Relaxed structures from a DFT study of Si on B's site at the intrinsic stacking fault on (111) in BN (F-43m)

They can include metastable forms and reference structures, such as a clean host or a free molecule. Learned potentials proposed many of the starting structures, and made any amorphous part.

A guest at one site (B131N132Si, charge +1), relaxed in r2SCAN:
264
Lattice="7.6573 -4.4209 0 0 8.8419 0 0 0 22.9619" pbc="T T T"
N 3.829 -2.211 1.538
N 6.381 -2.211 1.538
N 0.001 0 1.537
N 2.553 0 1.538
N 5.105 0 1.537
N 1.276 2.21 1.538
N 3.829 2.21 1.538
N 6.382 2.21 1.538
N 0 4.421 1.538
N 2.553 4.42 1.537
N 5.105 4.421 1.538
N 1.276 6.631 1.538
B 1.276 -0.738 2.05
B 3.829 -0.738 2.05
B 0 1.473 2.05
B 2.553 1.473 2.049
B 5.106 1.473 2.05
B 1.276 3.684 2.05
B 3.829 3.684 2.05
B 5.105 -2.948 2.052
B 6.38 -0.736 2.05
B 6.383 3.685 2.05
B 0 5.894 2.052
B 2.553 5.893 2.05
N 5.105 -2.948 3.624
N 3.829 -0.738 3.621
N 6.378 -0.735 3.62
N -0.001 1.474 3.621
N 2.553 1.473 3.622
N 5.106 1.474 3.621
N 1.276 3.684 3.621
N 3.83 3.684 3.621
N 6.384 3.686 3.62
N 0 5.894 3.624
N 2.553 5.891 3.62
N 1.277 8.104 3.621
B 6.382 -3.684 4.135
B 5.104 -1.474 4.135
B 7.651 -1.47 4.127
B 1.275 0.736 4.128
B 3.831 0.736 4.128
B 6.381 0.737 4.135
B 2.553 2.949 4.128
B 5.111 2.951 4.127
B 1.276 5.157 4.135
B 3.829 5.157 4.135
B 0.001 7.368 4.135
B 2.553 7.361 4.127
N 6.382 -3.683 5.71
N 5.103 -1.474 5.71
N 7.647 -1.468 5.695
N 1.275 0.736 5.707
N 3.831 0.736 5.707
N 6.38 0.738 5.71
N 2.553 2.949 5.707
N 5.116 2.953 5.695
N 1.275 5.156 5.71
N 3.83 5.156 5.71
N 0.002 7.368 5.71
N 2.553 7.356 5.695
B 6.375 -2.21 6.223
B 2.553 -0.029 6.183
B 5.109 -0.003 6.225
B 7.654 0.005 6.223
B 1.252 2.224 6.183
B 3.853 2.224 6.183
B 6.388 2.211 6.223
B 2.553 4.426 6.225
B 5.109 4.426 6.223
B 7.653 4.418 6.225
B 1.274 6.625 6.223
B 3.832 6.625 6.223
N 6.365 -2.208 7.8
N 2.553 -0.11 7.76
N 5.107 -0.001 7.8
N 7.647 0.012 7.8
N 6.398 2.213 7.8
N 1.181 2.265 7.76
N 3.924 2.265 7.76
N 2.553 4.422 7.8
N 5.116 4.433 7.8
N 7.656 4.42 7.8
N 1.271 6.616 7.8
N 3.835 6.616 7.8
B 5.105 -2.947 8.325
B 7.607 -2.949 8.326
B 3.855 -0.78 8.326
B 6.381 -0.737 8.327
Si 2.553 1.473 8.322
B 5.156 1.472 8.326
B 1.252 3.728 8.326
B 3.853 3.728 8.326
B 6.382 3.684 8.327
B 0 5.894 8.325
B 2.553 5.894 8.327
B 1.25 8.062 8.326
N 5.105 -2.947 9.889
N 7.654 -2.948 9.89
N 3.831 -0.74 9.89
N 6.382 -0.737 9.889
N 5.109 1.473 9.89
N 1.275 3.687 9.89
N 3.831 3.687 9.89
N 6.381 3.684 9.889
N 0 5.894 9.889
N 2.553 5.895 9.889
N 1.275 8.102 9.89
N 2.553 1.473 10.001
B 5.11 -1.479 10.425
B 7.653 -1.471 10.425
B 6.388 0.735 10.425
B 5.109 2.949 10.425
B 7.652 2.942 10.425
B 1.275 5.164 10.425
B 3.831 5.164 10.425
B 6.375 5.156 10.425
B 2.553 7.363 10.425
B 1.248 0.72 10.46
B 3.857 0.72 10.46
B 2.553 2.98 10.46
N 2.553 -1.473 11.991
N 5.107 -1.475 11.991
N 1.268 0.731 12.005
N 3.838 0.731 12.005
N 6.383 0.736 11.991
N 0.001 2.947 11.991
N 5.105 2.947 11.991
N 7.656 2.946 11.991
N 2.553 2.957 12.005
N 1.276 5.159 11.991
N 3.829 5.159 11.991
N 6.38 5.157 11.991
B 5.105 -2.948 12.526
B 7.651 -2.947 12.532
B 3.832 -0.743 12.532
B 6.382 -0.737 12.526
B 2.553 1.473 12.536
B 5.111 1.474 12.532
B 1.273 3.689 12.532
B 3.832 3.689 12.532
B 6.381 3.684 12.526
B 0 5.894 12.526
B 2.553 5.895 12.526
B 1.274 8.099 12.532
N 5.105 -2.948 14.091
N 7.656 -2.947 14.093
N 3.829 -0.739 14.093
N 6.381 -0.737 14.091
N 2.553 1.473 14.093
N 5.107 1.474 14.093
N 1.275 3.685 14.093
N 3.83 3.685 14.093
N 6.382 3.684 14.091
N 0 5.894 14.091
N 2.553 5.894 14.091
N 1.276 8.103 14.093
B 6.38 -3.684 14.621
B 5.106 -1.475 14.621
B 7.656 -1.473 14.621
B 1.275 0.736 14.621
B 3.83 0.736 14.621
B 6.382 0.736 14.621
B 2.553 2.949 14.621
B 5.106 2.948 14.621
B 1.276 5.158 14.621
B 3.829 5.158 14.621
B 0 7.367 14.621
B 2.553 7.366 14.621
N 6.381 -3.685 16.174
N 2.553 -1.474 16.174
N 5.106 -1.474 16.174
N 1.276 0.736 16.174
N 3.829 0.736 16.174
N 6.382 0.736 16.174
N 0 2.947 16.174
N 2.553 2.947 16.174
N 5.105 2.947 16.174
N 1.277 5.158 16.174
N 3.829 5.158 16.174
N 0 7.368 16.174
B 3.829 -2.211 16.697
B 6.381 -2.211 16.697
B 0 -0.001 16.697
B 2.553 -0.001 16.697
B 5.106 -0.001 16.697
B 1.276 2.21 16.697
B 3.829 2.21 16.697
B 6.382 2.21 16.697
B 0 4.421 16.697
B 2.553 4.421 16.697
B 5.105 4.421 16.697
B 1.276 6.631 16.697
N 3.829 -2.211 18.254
N 6.381 -2.211 18.254
N 0 0 18.254
N 2.553 0 18.254
N 5.105 0 18.254
N 1.277 2.21 18.254
N 3.829 2.21 18.254
N 6.381 2.21 18.254
N 0 4.421 18.254
N 2.553 4.421 18.254
N 5.105 4.421 18.254
N 1.276 6.631 18.254
B 5.105 -2.948 18.775
B 1.277 -0.737 18.775
B 3.829 -0.737 18.775
B 6.381 -0.737 18.775
B 0 1.473 18.775
B 2.553 1.473 18.774
B 5.105 1.473 18.775
B 1.277 3.684 18.775
B 3.829 3.684 18.775
B 6.381 3.684 18.775
B 0 5.894 18.775
B 2.553 5.894 18.775
N 5.105 -2.948 20.335
N 1.277 -0.737 20.335
N 3.829 -0.737 20.335
N 6.381 -0.737 20.335
N 0 1.473 20.335
N 2.553 1.473 20.335
N 5.105 1.473 20.335
N 1.277 3.684 20.335
N 3.829 3.684 20.335
N 6.381 3.684 20.335
N 0 5.894 20.335
N 2.553 5.894 20.335
B 6.381 -3.684 20.853
B 2.553 -1.474 20.853
B 5.105 -1.474 20.853
B 1.277 0.737 20.853
B 3.829 0.737 20.853
B 6.381 0.737 20.853
B 0 2.947 20.853
B 2.553 2.947 20.853
B 5.105 2.947 20.853
B 1.276 5.157 20.853
B 3.829 5.157 20.853
B 0 7.368 20.853
N 6.381 -3.684 22.417
N 2.553 -1.474 22.417
N 5.105 -1.474 22.417
N 1.277 0.737 22.417
N 3.829 0.737 22.417
N 6.381 0.737 22.417
N 0 2.947 22.417
N 2.553 2.947 22.417
N 5.105 2.947 22.417
N 1.276 5.157 22.417
N 3.829 5.157 22.417
N 0 7.368 22.417
B 3.829 -2.211 22.932
B 6.381 -2.211 22.932
B 0 0 22.932
B 2.553 0 22.932
B 5.105 0 22.932
B 1.276 2.21 22.932
B 3.829 2.21 22.932
B 6.382 2.21 22.932
B 0 4.421 22.932
B 2.553 4.42 22.932
B 5.105 4.421 22.932
B 1.276 6.631 22.932

A guest at one site (B131N132Si, charge +1), relaxed in r2SCAN:
264
Lattice="7.6573 -4.4209 0 0 8.8419 0 0 0 22.9619" pbc="T T T"
N 6.365 -2.208 1.548
N 2.553 -0.11 1.509
N 5.107 -0.001 1.547
N 7.647 0.012 1.548
N 6.397 2.213 1.548
N 1.182 2.265 1.509
N 3.924 2.265 1.509
N 2.553 4.422 1.547
N 5.115 4.433 1.548
N 7.656 4.42 1.547
N 1.271 6.616 1.548
N 3.835 6.616 1.548
B 5.105 -2.948 2.073
B 7.607 -2.949 2.073
B 3.856 -0.78 2.073
B 6.381 -0.737 2.075
Si 2.553 1.473 2.072
B 5.156 1.472 2.073
B 1.252 3.728 2.073
B 3.853 3.728 2.073
B 6.382 3.684 2.075
B 0 5.894 2.073
B 2.553 5.893 2.075
B 1.25 8.062 2.073
N 5.105 -2.948 3.638
N 7.654 -2.948 3.638
N 3.831 -0.74 3.638
N 6.382 -0.738 3.637
N 5.109 1.473 3.638
N 1.275 3.687 3.638
N 3.83 3.687 3.638
N 6.38 3.683 3.637
N 0 5.894 3.638
N 2.553 5.895 3.637
N 1.274 8.102 3.638
N 2.553 1.473 3.753
B 5.111 -1.479 4.168
B 7.654 -1.472 4.168
B 1.248 0.72 4.205
B 3.858 0.72 4.205
B 6.388 0.734 4.168
B 5.109 2.949 4.168
B 7.652 2.942 4.169
B 2.553 2.98 4.205
B 1.275 5.165 4.169
B 3.83 5.165 4.169
B 6.375 5.155 4.168
B 2.553 7.363 4.168
N 2.553 -1.474 5.722
N 5.107 -1.475 5.723
N 1.266 0.731 5.738
N 3.839 0.731 5.738
N 6.383 0.735 5.723
N 0.001 2.947 5.722
N 5.105 2.947 5.721
N 7.655 2.946 5.723
N 2.553 2.958 5.738
N 1.277 5.16 5.723
N 3.829 5.16 5.723
N 6.379 5.156 5.723
B 3.83 -2.21 6.25
B 6.381 -2.212 6.25
B 2.553 -0.006 6.257
B 5.113 -0.005 6.259
B 1.272 2.213 6.257
B 3.834 2.213 6.257
B 6.382 2.209 6.25
B 0.001 4.421 6.25
B 2.553 4.429 6.259
B 5.104 4.421 6.25
B 7.65 4.416 6.259
B 1.275 6.631 6.25
N 3.829 -2.21 7.803
N 6.382 -2.212 7.803
N 2.553 -0.001 7.806
N 5.108 -0.002 7.808
N 1.276 2.21 7.806
N 3.83 2.21 7.806
N 6.381 2.209 7.803
N 0.001 4.42 7.803
N 2.553 4.424 7.808
N 5.104 4.42 7.803
N 7.654 4.419 7.808
N 1.276 6.632 7.803
B 5.105 -2.948 8.329
B 7.656 -2.948 8.331
B 3.83 -0.738 8.331
B 6.383 -0.738 8.331
B 2.553 1.473 8.33
B 5.107 1.473 8.331
B 1.276 3.685 8.331
B 3.829 3.685 8.331
B 6.38 3.683 8.331
B 0 5.894 8.329
B 2.553 5.896 8.331
B 1.275 8.104 8.331
N 5.105 -2.948 9.883
N 1.276 -0.737 9.884
N 3.829 -0.737 9.884
N 6.382 -0.738 9.884
N 0 1.473 9.884
N 2.553 1.473 9.884
N 5.105 1.473 9.884
N 1.276 3.684 9.884
N 3.829 3.684 9.884
N 6.38 3.683 9.884
N 0 5.894 9.883
N 2.553 5.895 9.884
B 6.381 -3.685 10.411
B 2.553 -1.474 10.412
B 5.106 -1.474 10.411
B 1.276 0.736 10.411
B 3.829 0.736 10.411
B 6.382 0.736 10.411
B 0 2.947 10.412
B 2.553 2.947 10.411
B 5.105 2.947 10.412
B 1.276 5.158 10.411
B 3.829 5.158 10.411
B 0 7.368 10.411
N 6.381 -3.685 11.981
N 2.553 -1.474 11.981
N 5.105 -1.474 11.981
N 1.276 0.736 11.981
N 3.829 0.736 11.981
N 6.381 0.736 11.981
N 0 2.947 11.981
N 2.553 2.947 11.981
N 5.105 2.947 11.981
N 1.276 5.157 11.981
N 3.829 5.157 11.981
N 0 7.368 11.981
B 5.105 -2.948 12.509
B 1.276 -0.737 12.509
B 3.829 -0.737 12.509
B 6.381 -0.737 12.509
B 0 1.473 12.509
B 2.553 1.473 12.509
B 5.105 1.473 12.509
B 1.276 3.684 12.509
B 3.829 3.684 12.509
B 6.381 3.684 12.509
B 0 5.894 12.509
B 2.553 5.894 12.509
N 5.105 -2.948 14.081
N 1.276 -0.737 14.081
N 3.829 -0.737 14.081
N 6.381 -0.737 14.081
N 0 1.473 14.081
N 2.553 1.473 14.08
N 5.105 1.473 14.081
N 1.276 3.684 14.081
N 3.829 3.684 14.081
N 6.381 3.684 14.081
N 0 5.894 14.081
N 2.553 5.894 14.081
B 6.381 -3.685 14.602
B 2.553 -1.474 14.602
B 5.105 -1.474 14.602
B 1.277 0.736 14.601
B 3.829 0.736 14.601
B 6.381 0.736 14.602
B 0 2.947 14.602
B 2.553 2.947 14.601
B 5.105 2.947 14.602
B 1.276 5.157 14.602
B 3.829 5.157 14.602
B 0 7.368 14.602
N 6.381 -3.684 16.164
N 2.553 -1.474 16.164
N 5.105 -1.474 16.164
N 1.277 0.736 16.164
N 3.829 0.736 16.164
N 6.381 0.736 16.164
N 0 2.947 16.164
N 2.553 2.947 16.164
N 5.105 2.947 16.164
N 1.276 5.157 16.164
N 3.829 5.157 16.164
N 0 7.368 16.164
B 3.829 -2.211 16.68
B 6.381 -2.211 16.68
B 0 0 16.679
B 2.553 0 16.68
B 5.105 0 16.679
B 1.276 2.21 16.68
B 3.829 2.21 16.68
B 6.382 2.21 16.68
B 0 4.421 16.68
B 2.553 4.42 16.679
B 5.105 4.421 16.68
B 1.276 6.631 16.68
N 3.829 -2.211 18.247
N 6.381 -2.211 18.247
N 0.001 0 18.246
N 2.553 -0.001 18.247
N 5.105 0 18.246
N 1.276 2.21 18.247
N 3.829 2.21 18.247
N 6.382 2.21 18.247
N 0 4.421 18.247
N 2.553 4.42 18.246
N 5.105 4.421 18.247
N 1.276 6.631 18.247
B 5.105 -2.948 18.761
B 1.276 -0.738 18.759
B 3.829 -0.738 18.759
B 6.38 -0.736 18.759
B 0 1.473 18.759
B 2.553 1.473 18.759
B 5.106 1.473 18.759
B 1.276 3.684 18.759
B 3.829 3.684 18.759
B 6.383 3.685 18.759
B 0 5.894 18.761
B 2.553 5.892 18.759
N 5.105 -2.948 20.333
N 3.829 -0.738 20.33
N 6.378 -0.736 20.329
N 0 1.474 20.33
N 2.553 1.473 20.331
N 5.106 1.474 20.33
N 1.276 3.684 20.33
N 3.83 3.684 20.33
N 6.384 3.685 20.329
N 0 5.894 20.333
N 2.553 5.891 20.329
N 1.277 8.104 20.33
B 6.382 -3.684 20.844
B 5.104 -1.474 20.844
B 7.651 -1.471 20.836
B 1.275 0.735 20.837
B 3.831 0.735 20.837
B 6.381 0.737 20.844
B 2.553 2.949 20.837
B 5.111 2.95 20.836
B 1.276 5.157 20.844
B 3.829 5.157 20.844
B 0.001 7.368 20.844
B 2.553 7.361 20.836
N 6.382 -3.683 22.419
N 5.103 -1.474 22.419
N 7.647 -1.468 22.404
N 1.275 0.735 22.417
N 3.831 0.735 22.417
N 6.38 0.738 22.419
N 2.553 2.949 22.417
N 5.116 2.953 22.404
N 1.275 5.156 22.419
N 3.83 5.156 22.419
N 0.002 7.368 22.419
N 2.553 7.356 22.404
B 6.375 -2.21 22.933
B 2.553 -0.028 22.893
B 5.109 -0.003 22.934
B 7.654 0.005 22.933
B 1.252 2.224 22.893
B 3.853 2.224 22.893
B 6.388 2.211 22.933
B 2.553 4.425 22.934
B 5.109 4.426 22.933
B 7.653 4.418 22.934
B 1.274 6.625 22.933
B 3.832 6.625 22.933

A guest at one site (B131N132Si, charge +1), relaxed in r2SCAN:
264
Lattice="7.6573 -4.4209 0 0 8.8419 0 0 0 22.9619" pbc="T T T"
N 3.83 -2.211 1.553
N 6.38 -2.207 1.554
N 2.557 0 1.554
N 5.105 0 1.554
N 1.278 2.214 1.554
N 3.828 2.21 1.553
N 6.379 2.208 1.554
N 0.001 4.422 1.553
N 2.553 4.421 1.554
N 5.102 4.421 1.554
N 1.279 6.629 1.554
N 0.001 0 1.669
B 5.102 -2.945 2.084
B 1.306 -0.753 2.12
B 3.836 -0.739 2.084
B 6.381 -0.73 2.084
B 0.001 1.507 2.12
B 2.557 1.476 2.084
B 5.1 1.469 2.084
B 1.278 3.691 2.084
B 3.822 3.682 2.084
B 6.353 3.668 2.12
B 0.001 5.89 2.084
B 2.559 5.89 2.084
N 5.106 -2.947 3.637
N 3.831 -0.738 3.639
N 6.382 -0.734 3.639
N 2.553 1.474 3.637
N 5.103 1.473 3.639
N 1.277 3.686 3.639
N 3.827 3.683 3.639
N 0.001 5.895 3.637
N 2.555 5.894 3.639
N 1.287 -0.742 3.654
N 0.001 1.485 3.654
N 6.372 3.678 3.654
B 6.377 -3.681 4.173
B 2.56 -1.478 4.175
B 5.107 -1.473 4.166
B 1.281 0.74 4.173
B 3.829 0.735 4.166
B 6.38 0.737 4.166
B 2.552 2.948 4.166
B 5.098 2.943 4.175
B 0.001 2.956 4.175
B 1.278 5.158 4.166
B 3.829 5.156 4.166
B 0.001 7.363 4.173
N 6.381 -3.684 5.722
N 2.556 -1.475 5.723
N 5.106 -1.474 5.719
N 1.278 0.737 5.722
N 3.829 0.736 5.719
N 6.381 0.738 5.719
N 2.552 2.947 5.719
N 5.102 2.946 5.723
N 0.001 2.951 5.723
N 1.277 5.159 5.719
N 3.83 5.157 5.719
N 0.001 7.367 5.722
B 3.831 -2.211 6.247
B 6.381 -2.209 6.247
B 0.001 0 6.246
B 2.554 -0.001 6.247
B 5.105 0 6.245
B 1.277 2.212 6.247
B 3.827 2.21 6.247
B 6.38 2.21 6.247
B 0.001 4.423 6.247
B 2.553 4.421 6.245
B 5.104 4.42 6.247
B 1.278 6.631 6.247
N 3.83 -2.211 7.801
N 6.382 -2.21 7.801
N 0.001 0 7.8
N 2.553 0 7.801
N 5.105 0 7.8
N 1.277 2.211 7.801
N 3.828 2.21 7.801
N 6.381 2.21 7.801
N 0.001 4.422 7.801
N 2.553 4.421 7.8
N 5.105 4.421 7.801
N 1.277 6.631 7.801
B 5.106 -2.947 8.324
B 1.277 -0.737 8.323
B 3.83 -0.737 8.323
B 6.382 -0.736 8.323
B 0.001 1.474 8.323
B 2.553 1.474 8.324
B 5.105 1.473 8.323
B 1.277 3.685 8.323
B 3.829 3.684 8.323
B 6.381 3.684 8.323
B 0.001 5.895 8.324
B 2.553 5.894 8.323
N 5.106 -2.947 9.88
N 1.277 -0.737 9.88
N 3.829 -0.737 9.88
N 6.382 -0.737 9.88
N 0.001 1.474 9.88
N 2.553 1.474 9.88
N 5.105 1.474 9.88
N 1.277 3.684 9.88
N 3.829 3.684 9.88
N 6.382 3.684 9.88
N 0.001 5.895 9.88
N 2.553 5.895 9.88
B 6.382 -3.684 10.405
B 2.553 -1.474 10.405
B 5.105 -1.474 10.405
B 1.277 0.737 10.405
B 3.829 0.737 10.405
B 6.382 0.737 10.405
B 0.001 2.947 10.405
B 2.553 2.947 10.405
B 5.105 2.947 10.405
B 1.277 5.158 10.405
B 3.829 5.158 10.405
B 0.001 7.368 10.405
N 6.382 -3.684 11.978
N 2.553 -1.474 11.978
N 5.105 -1.474 11.978
N 1.277 0.737 11.978
N 3.829 0.737 11.978
N 6.382 0.737 11.978
N 0.001 2.947 11.978
N 2.553 2.947 11.978
N 5.105 2.947 11.978
N 1.277 5.158 11.978
N 3.829 5.158 11.978
N 0.001 7.368 11.978
B 5.105 -2.947 12.503
B 1.277 -0.737 12.503
B 3.829 -0.737 12.503
B 6.382 -0.737 12.503
B 0.001 1.474 12.503
B 2.553 1.474 12.503
B 5.105 1.474 12.503
B 1.277 3.684 12.503
B 3.829 3.684 12.503
B 6.382 3.684 12.503
B 0.001 5.895 12.503
B 2.553 5.895 12.503
N 5.105 -2.947 14.079
N 1.277 -0.737 14.078
N 3.829 -0.737 14.078
N 6.382 -0.737 14.078
N 0.001 1.474 14.078
N 2.553 1.474 14.079
N 5.105 1.474 14.078
N 1.277 3.684 14.078
N 3.829 3.684 14.078
N 6.382 3.684 14.078
N 0.001 5.895 14.079
N 2.553 5.895 14.078
B 6.382 -3.684 14.596
B 2.553 -1.473 14.596
B 5.105 -1.473 14.597
B 1.277 0.737 14.596
B 3.829 0.737 14.597
B 6.382 0.737 14.597
B 0.001 2.947 14.596
B 2.553 2.948 14.597
B 5.106 2.947 14.596
B 1.277 5.158 14.597
B 3.829 5.158 14.597
B 0.001 7.368 14.596
N 6.382 -3.684 16.163
N 2.552 -1.473 16.162
N 5.105 -1.473 16.163
N 1.277 0.737 16.163
N 3.83 0.737 16.163
N 6.382 0.736 16.163
N 0.001 2.947 16.162
N 2.553 2.948 16.163
N 5.106 2.948 16.162
N 1.277 5.157 16.163
N 3.829 5.158 16.163
N 0.001 7.368 16.163
B 3.828 -2.21 16.675
B 6.381 -2.21 16.675
B 0.001 0 16.675
B 2.553 0 16.675
B 5.105 0 16.677
B 1.277 2.211 16.675
B 3.831 2.211 16.675
B 6.381 2.21 16.675
B 0.001 4.419 16.675
B 2.553 4.421 16.677
B 5.105 4.421 16.675
B 1.277 6.631 16.675
N 3.826 -2.209 18.245
N 6.381 -2.21 18.246
N 0.001 0 18.247
N 2.554 0.001 18.246
N 5.105 0 18.249
N 1.278 2.211 18.246
N 3.832 2.212 18.245
N 6.382 2.21 18.246
N 0.001 4.418 18.245
N 2.553 4.421 18.249
N 5.105 4.422 18.246
N 1.277 6.631 18.246
B 5.099 -2.944 18.752
B 1.278 -0.738 18.753
B 3.829 -0.736 18.76
B 6.381 -0.737 18.76
B 0.001 1.476 18.753
B 2.559 1.477 18.752
B 5.106 1.474 18.76
B 1.277 3.684 18.76
B 3.829 3.685 18.76
B 6.38 3.683 18.753
B 0.001 5.887 18.752
B 2.552 5.895 18.76
N 5.095 -2.941 20.32
N 1.278 -0.738 20.332
N 3.828 -0.735 20.335
N 6.381 -0.738 20.335
N 0.001 1.476 20.332
N 2.564 1.48 20.32
N 5.107 1.474 20.335
N 1.278 3.683 20.335
N 3.83 3.686 20.335
N 6.38 3.683 20.332
N 0.001 5.882 20.32
N 2.551 5.895 20.335
B 6.357 -3.67 20.809
B 2.557 -1.476 20.85
B 5.102 -1.468 20.849
B 3.836 0.738 20.849
B 6.379 0.731 20.849
B 1.301 0.751 20.809
B 5.101 2.945 20.85
B 0.001 2.952 20.85
B 2.557 2.953 20.849
B 1.279 5.152 20.849
B 3.823 5.158 20.849
B 0.001 7.34 20.809
N 6.287 -3.629 22.386
N 2.555 -1.475 22.425
N 5.095 -1.461 22.426
N 3.845 0.739 22.426
N 6.376 0.722 22.426
N 1.372 0.792 22.386
N 0.001 2.949 22.425
N 5.104 2.946 22.425
N 2.563 2.96 22.426
N 1.283 5.143 22.426
N 3.813 5.16 22.426
N 0.001 7.259 22.386
Si 0.001 0 22.95
B 3.829 -2.21 22.953
B 6.358 -2.166 22.951
B 2.604 -0.001 22.951
B 5.105 0 22.95
B 3.83 2.211 22.953
B 6.355 2.167 22.951
B 1.301 2.255 22.951
B 0.001 4.42 22.953
B 2.553 4.421 22.95
B 5.055 4.419 22.951
B 1.303 6.588 22.951
